Relaxed structures from a DFT study of atomic Si on the Cu(111) surface; 2.0 Si atoms/nm²

They can include metastable forms, forms that only their symmetry keeps from distorting, and reference structures, such as a clean host or a free molecule. Many lattices were held, and may come from another functional. Learned potentials proposed many of the starting structures, and made any amorphous part.

A slab (54 Cu and 1 Si atoms), relaxed in rev-vdW-DF2 with the first 18 atoms held:
55
Lattice="7.6515 0 0 -3.8258 6.6264 0 0 0 23.9" pbc="T T F"
Cu 0 0 5.5
Cu 2.55 0 5.5
Cu 5.101 0 5.5
Cu -1.275 2.209 5.5
Cu 1.275 2.209 5.5
Cu 3.826 2.209 5.5
Cu -2.55 4.418 5.5
Cu 0 4.418 5.5
Cu 2.55 4.418 5.5
Cu 0 1.472 7.583
Cu 2.551 1.472 7.583
Cu 5.101 1.472 7.583
Cu -1.275 3.681 7.583
Cu 1.275 3.681 7.583
Cu 3.826 3.681 7.583
Cu -2.551 5.89 7.583
Cu 0 5.89 7.583
Cu 2.55 5.89 7.583
Cu 1.274 0.737 9.672
Cu 3.827 0.737 9.672
Cu 6.376 0.732 9.671
Cu 0.004 2.947 9.671
Cu 2.55 2.939 9.669
Cu 5.097 2.947 9.671
Cu -1.275 5.151 9.672
Cu 1.27 5.156 9.669
Cu 3.83 5.156 9.669
Cu -1.275 2.209 11.747
Cu 2.551 4.416 11.729
Cu 0.003 0.001 11.761
Cu 5.098 0 11.761
Cu 1.276 2.206 11.761
Cu 3.826 2.205 11.761
Cu -2.547 4.418 11.761
Cu -0.002 4.419 11.761
Cu -1.274 6.626 11.762
Cu -0.002 1.474 13.848
Cu 5.107 1.473 13.848
Cu -1.273 3.675 13.848
Cu 1.281 3.682 13.828
Cu 3.823 3.682 13.827
Cu 2.552 5.884 13.827
Cu 2.553 1.468 13.865
Cu -2.545 5.89 13.865
Cu -0.002 5.89 13.865
Cu 1.274 0.738 15.948
Cu 3.835 0.738 15.949
Cu 6.381 0.679 15.921
Cu 2.553 2.948 15.908
Cu 0.051 2.971 15.921
Cu 5.056 2.972 15.92
Cu -1.272 5.146 15.949
Cu 1.282 5.15 15.908
Cu 3.824 5.149 15.908
Si -1.274 2.208 17.659

A slab (54 Cu and 1 Si atoms), relaxed in rev-vdW-DF2 with the first 18 atoms held:
55
Lattice="7.6515 0 0 -3.8258 6.6264 0 0 0 23.9" pbc="T T F"
Cu 0 0 5.5
Cu 2.55 0 5.5
Cu 5.101 0 5.5
Cu -1.275 2.209 5.5
Cu 1.275 2.209 5.5
Cu 3.826 2.209 5.5
Cu -2.55 4.418 5.5
Cu 0 4.418 5.5
Cu 2.55 4.418 5.5
Cu 0 1.472 7.583
Cu 2.551 1.472 7.583
Cu 5.101 1.472 7.583
Cu -1.275 3.681 7.583
Cu 1.275 3.681 7.583
Cu 3.826 3.681 7.583
Cu -2.551 5.89 7.583
Cu 0 5.89 7.583
Cu 2.55 5.89 7.583
Cu 1.277 0.735 9.666
Cu 3.825 0.739 9.672
Cu 6.374 0.735 9.666
Cu 0 2.947 9.666
Cu 2.547 2.943 9.674
Cu 5.104 2.943 9.674
Cu -1.278 5.152 9.672
Cu 1.277 5.152 9.672
Cu 3.825 5.156 9.674
Cu 0 0.006 11.755
Cu 2.548 0.001 11.756
Cu 5.103 0.001 11.756
Cu -1.27 2.205 11.756
Cu 1.269 2.205 11.756
Cu 3.825 2.208 11.758
Cu -0.001 4.413 11.757
Cu 2.549 4.416 11.757
Cu 5.101 4.416 11.758
Cu 2.549 1.474 13.843
Cu 5.101 1.474 13.843
Cu -1.276 3.68 13.843
Cu 1.275 3.68 13.843
Cu -2.553 5.891 13.842
Cu -0.001 5.89 13.846
Cu 2.552 5.891 13.841
Cu -0.001 1.474 13.879
Cu 3.825 3.681 13.852
Cu 1.281 0.735 15.941
Cu 6.37 0.735 15.942
Cu 3.825 0.791 15.932
Cu 2.55 2.945 15.916
Cu 5.101 2.945 15.916
Cu 0 2.957 15.943
Cu -1.324 5.13 15.929
Cu 1.325 5.129 15.928
Cu 3.826 5.154 15.914
Si 0.001 5.884 17.67

A slab (54 Cu and 1 Si atoms), relaxed in rev-vdW-DF2 with the first 18 atoms held:
55
Lattice="7.6515 0 0 -3.8258 6.6264 0 0 0 23.9" pbc="T T F"
Cu 0 0 5.5
Cu 2.55 0 5.5
Cu 5.101 0 5.5
Cu -1.275 2.209 5.5
Cu 1.275 2.209 5.5
Cu 3.826 2.209 5.5
Cu -2.55 4.418 5.5
Cu 0 4.418 5.5
Cu 2.55 4.418 5.5
Cu 0 1.472 7.583
Cu 2.551 1.472 7.583
Cu 5.101 1.472 7.583
Cu -1.275 3.681 7.583
Cu 1.275 3.681 7.583
Cu 3.826 3.681 7.583
Cu -2.551 5.89 7.583
Cu 0 5.89 7.583
Cu 2.55 5.89 7.583
Cu 1.274 0.737 9.664
Cu 3.83 0.737 9.66
Cu 6.377 0.736 9.667
Cu 0.001 2.944 9.667
Cu 2.554 2.945 9.667
Cu 5.097 2.947 9.674
Cu -1.274 5.149 9.661
Cu 3.827 5.15 9.667
Cu 1.276 5.152 9.664
Cu 1.28 2.21 11.743
Cu 6.371 2.211 11.741
Cu 0.001 4.416 11.739
Cu 2.553 4.414 11.749
Cu -1.271 6.622 11.733
Cu 1.275 6.624 11.738
Cu 3.827 6.62 11.744
Cu 3.821 2.204 11.761
Cu -2.55 4.42 11.762
Cu -0.004 1.472 13.796
Cu 2.536 1.453 13.849
Cu 5.1 1.463 13.83
Cu -1.269 3.682 13.831
Cu 1.279 3.683 13.831
Cu -2.545 5.905 13.849
Cu 0.01 5.881 13.814
Cu 2.548 5.881 13.83
Cu 3.82 3.679 13.851
Cu 3.878 0.729 15.899
Cu 6.395 0.73 15.917
Si 1.193 0.776 15.923
Cu 0.012 2.925 15.918
Cu 2.553 2.918 15.941
Cu 5.106 2.938 15.882
Cu -1.247 5.109 15.901
Cu 1.288 5.142 15.9
Cu 3.843 5.154 15.939
Cu 2.437 0.071 17.701

A slab (54 Cu and 1 Si atoms), relaxed in rev-vdW-DF2 with the first 18 atoms held:
55
Lattice="7.6515 0 0 -3.8258 6.6264 0 0 0 23.9" pbc="T T F"
Cu 0 0 5.5
Cu 2.55 0 5.5
Cu 5.101 0 5.5
Cu -1.275 2.209 5.5
Cu 1.275 2.209 5.5
Cu 3.826 2.209 5.5
Cu -2.55 4.418 5.5
Cu 0 4.418 5.5
Cu 2.55 4.418 5.5
Cu 0 1.472 7.583
Cu 2.551 1.472 7.583
Cu 5.101 1.472 7.583
Cu -1.275 3.681 7.583
Cu 1.275 3.681 7.583
Cu 3.826 3.681 7.583
Cu -2.551 5.89 7.583
Cu 0 5.89 7.583
Cu 2.55 5.89 7.583
Cu 1.275 0.743 9.669
Cu 3.836 0.731 9.653
Cu 6.367 0.731 9.654
Cu 0.006 2.941 9.668
Cu 2.543 2.94 9.668
Cu 5.1 2.949 9.665
Cu -1.278 5.151 9.665
Cu 1.275 5.164 9.653
Cu 3.828 5.151 9.666
Cu -1.274 2.213 11.737
Cu 3.821 2.213 11.736
Cu -0.004 4.411 11.737
Cu 2.551 4.41 11.737
Cu -3.822 6.625 11.738
Cu -1.282 6.626 11.736
Cu 1.273 6.625 11.734
Si 1.273 2.207 11.764
Cu 5.1 4.416 11.757
Cu -0.007 1.469 13.81
Cu 2.554 1.469 13.809
Cu 5.099 1.473 13.812
Cu 1.274 3.686 13.809
Cu -0.003 5.888 13.812
Cu 2.55 5.888 13.813
Cu -1.288 3.687 13.856
Cu 3.835 3.686 13.855
Cu -2.551 5.877 13.855
Cu 1.273 0.739 15.875
Cu 3.796 0.749 15.866
Cu 6.4 0.748 15.869
Cu 0.002 2.941 15.876
Cu 2.545 2.941 15.875
Cu 5.1 2.933 15.914
Cu 1.273 5.122 15.868
Cu -1.269 5.155 15.914
Cu 3.818 5.154 15.913
Cu 5.092 0 17.721

A slab (54 Cu and 1 Si atoms), relaxed in rev-vdW-DF2 with the first 18 atoms held:
55
Lattice="7.6515 0 0 -3.8258 6.6264 0 0 0 23.9" pbc="T T F"
Cu 0 0 5.5
Cu 2.55 0 5.5
Cu 5.101 0 5.5
Cu -1.275 2.209 5.5
Cu 1.275 2.209 5.5
Cu 3.826 2.209 5.5
Cu -2.55 4.418 5.5
Cu 0 4.418 5.5
Cu 2.55 4.418 5.5
Cu 0 1.472 7.583
Cu 2.551 1.472 7.583
Cu 5.101 1.472 7.583
Cu -1.275 3.681 7.583
Cu 1.275 3.681 7.583
Cu 3.826 3.681 7.583
Cu -2.551 5.89 7.583
Cu 0 5.89 7.583
Cu 2.55 5.89 7.583
Cu 1.278 0.733 9.663
Cu 3.823 0.736 9.672
Cu 6.372 0.735 9.66
Cu -0.004 2.944 9.662
Cu 2.552 2.946 9.666
Cu 5.101 2.942 9.677
Cu 3.823 5.148 9.663
Cu -1.278 5.151 9.67
Cu 1.276 5.151 9.664
Cu 1.277 2.208 11.735
Cu 0.001 4.411 11.738
Cu -1.276 6.622 11.75
Cu 1.279 6.622 11.741
Cu 3.823 6.619 11.734
Cu -1.27 2.2 11.757
Cu 3.826 2.206 11.759
Cu 2.551 4.413 11.752
Cu 5.097 4.412 11.756
Cu 0.022 1.453 13.839
Cu 2.543 1.466 13.831
Cu 5.105 1.462 13.838
Cu -1.274 3.674 13.832
Cu 1.272 3.679 13.823
Cu -2.556 5.887 13.826
Cu 0.005 5.88 13.819
Cu 2.546 5.885 13.826
Cu 3.821 3.676 13.856
Si 1.371 0.675 15.931
Cu 3.827 0.727 15.924
Cu 6.347 0.725 15.909
Cu 2.538 2.925 15.933
Cu 5.103 2.94 15.906
Cu -0.012 2.981 15.896
Cu 1.284 5.145 15.881
Cu -1.273 5.152 15.923
Cu 3.835 5.167 15.93
Cu 0.146 1.419 17.704
